Relaxed crystal structures

CaYPS (Pmmn), relaxed in r2SCAN:
{"group": "Pmmn", "origin": 2, "cell": {"a": 4.036, "b": 5.676, "c": 8.086}, "sites": [["Y", "2a", 0.25, 0.25, 0.1196], ["P", "2b", 0.25, 0.75, 0.1199], ["Ca", "2a", 0.25, 0.25, 0.6265], ["S", "2b", 0.25, 0.75, 0.6291]]}

KY2PS2 (P-3m1), relaxed in r2SCANh:
{"group": "P-3m1", "cell": {"a": 4.034, "c": 10.603}, "sites": [["K", "1a", 0, 0, 0], ["S", "2d", "1/3", "2/3", 0.2052], ["Y", "2d", "2/3", "1/3", 0.3439], ["P", "1b", 0, 0, 0.5]]}

CsY2AsS2 (P-3m1), relaxed in r2SCAN:
{"group": "P-3m1", "cell": {"a": 4.102, "c": 11.424}, "sites": [["Cs", "1a", 0, 0, 0], ["S", "2d", "1/3", "2/3", 0.2244], ["Y", "2d", "2/3", "1/3", 0.3504], ["As", "1b", 0, 0, 0.5]]}

Rb12BaY13SbS25 (R3), relaxed in r2SCAN:
{"group": "R3", "cell": {"a": 14.753, "c": 22.912}, "sites": [["Ba", "3a", 0, 0, 0.001], ["Rb", "9b", 0.0822, 0.3201, -0.0012], ["Rb", "9b", 0.1406, 0.6124, 0.0037], ["Rb", "9b", 0.3149, 0.2347, 0.0001], ["Rb", "9b", 0.5398, 0.1556, -0.0002], ["Y", "3a", 0, 0, 0.4992], ["Y", "9b", 0.0767, 0.3069, 0.5009], ["Y", "9b", 0.1539, 0.6147, 0.5011], ["Y", "9b", 0.308, 0.2309, 0.4994], ["Y", "9b", 0.5365, 0.1512, 0.4986], ["Sb", "3a", 0, 0, 0.2416], ["S", "9b", 0.0791, 0.311, 0.2289], ["S", "9b", 0.1543, 0.6168, 0.2303], ["S", "9b", 0.3099, 0.2333, 0.2291], ["S", "9b", 0.5404, 0.1572, 0.2358], ["S", "3a", 0, 0, 0.7708], ["S", "9b", 0.0725, 0.3021, 0.7693], ["S", "9b", 0.155, 0.6155, 0.7634], ["S", "9b", 0.3042, 0.2285, 0.7714], ["S", "9b", 0.5378, 0.1541, 0.7702]]}

K12BaY13SbS25 (R3), relaxed in r2SCAN:
{"group": "R3", "cell": {"a": 14.666, "c": 22.019}, "sites": [["Ba", "3a", 0, 0, 0.0007], ["K", "9b", 0.0817, 0.318, -0.001], ["K", "9b", 0.1419, 0.6126, 0.004], ["K", "9b", 0.3132, 0.2333, -0.0002], ["K", "9b", 0.5396, 0.1555, -0.0005], ["Y", "3a", 0, 0, 0.4992], ["Y", "9b", 0.0764, 0.3065, 0.5002], ["Y", "9b", 0.1532, 0.6145, 0.4993], ["Y", "9b", 0.3076, 0.2307, 0.5], ["Y", "9b", 0.5363, 0.1509, 0.4998], ["Sb", "3a", 0, 0, 0.2457], ["S", "9b", 0.0788, 0.3115, 0.2328], ["S", "9b", 0.1541, 0.6162, 0.2336], ["S", "9b", 0.3114, 0.234, 0.2327], ["S", "9b", 0.5393, 0.1556, 0.2363], ["S", "3a", 0, 0, 0.7663], ["S", "9b", 0.0733, 0.3036, 0.7653], ["S", "9b", 0.1531, 0.6151, 0.7623], ["S", "9b", 0.3053, 0.2295, 0.7671], ["S", "9b", 0.5381, 0.1538, 0.767]]}

K12BaY13SbS25 (P1), relaxed in r2SCAN:
{"group": "P1", "cell": {"a": 11.192, "b": 11.224, "c": 11.217, "alpha": 81.59, "beta": 81.76, "gamma": 81.74}, "sites": [["Ba", "1a", 0.146, 0.4716, 0.3894], ["K", "1a", 0.4782, 0.3903, 0.1422], ["K", "1a", 0.3949, 0.1417, 0.4746], ["K", "1a", -0.0002, 0.0006, 0.0014], ["K", "1a", 0.0779, 0.2268, 0.6932], ["K", "1a", 0.2328, 0.6916, 0.0731], ["K", "1a", 0.6864, 0.08, 0.231], ["K", "1a", 0.308, 0.9216, 0.77], ["K", "1a", 0.9167, 0.7769, 0.3066], ["K", "1a", 0.7711, 0.3069, 0.9218], ["K", "1a", 0.5393, 0.615, 0.8445], ["K", "1a", 0.6153, 0.8446, 0.5396], ["K", "1a", 0.839, 0.5407, 0.62], ["Y", "1a", 0.5007, 0.4996, 0.5], ["Y", "1a", 0.5781, 0.7302, 0.1915], ["Y", "1a", 0.7304, 0.193, 0.5786], ["Y", "1a", 0.1925, 0.5785, 0.7326], ["Y", "1a", 0.6547, 0.961, 0.885], ["Y", "1a", 0.9599, 0.8866, 0.6549], ["Y", "1a", 0.8856, 0.6556, 0.9608], ["Y", "1a", 0.8071, 0.4223, 0.269], ["Y", "1a", 0.4224, 0.2681, 0.8093], ["Y", "1a", 0.2699, 0.8109, 0.4227], ["Y", "1a", 0.036, 0.1124, 0.3469], ["Y", "1a", 0.1141, 0.3463, 0.0347], ["Y", "1a", 0.3486, 0.0332, 0.1121], ["Sb", "1a", 0.2496, 0.2436, 0.2451], ["S", "1a", 0.3116, 0.466, 0.9211], ["S", "1a", 0.4676, 0.92, 0.3104], ["S", "1a", 0.9252, 0.3138, 0.4675], ["S", "1a", 0.3879, 0.6953, 0.6175], ["S", "1a", 0.6954, 0.6177, 0.3877], ["S", "1a", 0.6166, 0.3878, 0.6961], ["S", "1a", 0.5445, 0.1548, 0.9988], ["S", "1a", 0.1555, 0.999, 0.5445], ["S", "1a", 1.0022, 0.545, 0.1585], ["S", "1a", 0.7724, 0.8498, 0.0802], ["S", "1a", 0.8503, 0.0804, 0.7728], ["S", "1a", 0.0804, 0.7732, 0.8494], ["S", "1a", 0.7661, 0.7662, 0.7665], ["S", "1a", 0.8385, 0.9976, 0.4614], ["S", "1a", 0.9952, 0.4617, 0.8402], ["S", "1a", 0.4615, 0.8379, 0.9947], ["S", "1a", 0.9167, 0.2283, 0.1509], ["S", "1a", 0.2273, 0.1496, 0.9173], ["S", "1a", 0.1499, 0.9165, 0.2278], ["S", "1a", 0.0712, 0.6912, 0.5356], ["S", "1a", 0.6932, 0.5366, 0.0725], ["S", "1a", 0.5367, 0.073, 0.6917], ["S", "1a", 0.3018, 0.3832, 0.6105], ["S", "1a", 0.3791, 0.6112, 0.3052], ["S", "1a", 0.6138, 0.3056, 0.3834]]}

K12BaY13BiS25 (P1), relaxed in r2SCAN:
{"group": "P1", "cell": {"a": 11.197, "b": 11.233, "c": 11.226, "alpha": 81.56, "beta": 81.75, "gamma": 81.73}, "sites": [["Ba", "1a", 0.1446, 0.4737, 0.3907], ["K", "1a", 0.4803, 0.392, 0.1409], ["K", "1a", 0.3961, 0.1406, 0.4772], ["K", "1a", -0.0001, 0.0008, 0.0016], ["K", "1a", 0.0782, 0.227, 0.6929], ["K", "1a", 0.233, 0.6912, 0.0735], ["K", "1a", 0.6858, 0.0805, 0.2312], ["K", "1a", 0.308, 0.9215, 0.7703], ["K", "1a", 0.9165, 0.7773, 0.3067], ["K", "1a", 0.7713, 0.3069, 0.9218], ["K", "1a", 0.5396, 0.6152, 0.8442], ["K", "1a", 0.6154, 0.8445, 0.5398], ["K", "1a", 0.8387, 0.541, 0.6204], ["Y", "1a", 0.5006, 0.4997, 0.5], ["Y", "1a", 0.5784, 0.7303, 0.1918], ["Y", "1a", 0.7304, 0.1934, 0.5789], ["Y", "1a", 0.1928, 0.579, 0.7327], ["Y", "1a", 0.6551, 0.9611, 0.8853], ["Y", "1a", 0.96, 0.8869, 0.6555], ["Y", "1a", 0.8858, 0.6562, 0.9611], ["Y", "1a", 0.8072, 0.4225, 0.2692], ["Y", "1a", 0.4224, 0.2683, 0.8095], ["Y", "1a", 0.27, 0.8112, 0.4228], ["Y", "1a", 0.0349, 0.1119, 0.3477], ["Y", "1a", 0.1134, 0.347, 0.0338], ["Y", "1a", 0.3491, 0.0317, 0.1112], ["Bi", "1a", 0.2527, 0.2448, 0.2468], ["S", "1a", 0.3116, 0.4662, 0.9209], ["S", "1a", 0.4677, 0.9198, 0.3104], ["S", "1a", 0.9249, 0.3139, 0.4677], ["S", "1a", 0.3881, 0.6956, 0.6175], ["S", "1a", 0.6956, 0.6177, 0.3879], ["S", "1a", 0.6165, 0.3879, 0.6962], ["S", "1a", 0.5446, 0.1547, 0.9987], ["S", "1a", 0.1555, 0.999, 0.5447], ["S", "1a", 0.0021, 0.5452, 0.1585], ["S", "1a", 0.7725, 0.85, 0.0805], ["S", "1a", 0.8505, 0.0807, 0.773], ["S", "1a", 0.0806, 0.7735, 0.8497], ["S", "1a", 0.7664, 0.7665, 0.7668], ["S", "1a", 0.8382, 0.9978, 0.4619], ["S", "1a", 0.9952, 0.4622, 0.8401], ["S", "1a", 0.4619, 0.8374, 0.9947], ["S", "1a", 0.9169, 0.2285, 0.1512], ["S", "1a", 0.2273, 0.1498, 0.9174], ["S", "1a", 0.1498, 0.9167, 0.2281], ["S", "1a", 0.0711, 0.6921, 0.5363], ["S", "1a", 0.6939, 0.5371, 0.0725], ["S", "1a", 0.5372, 0.073, 0.6925], ["S", "1a", 0.3018, 0.3837, 0.6108], ["S", "1a", 0.3792, 0.6116, 0.3055], ["S", "1a", 0.614, 0.3058, 0.3837]]}
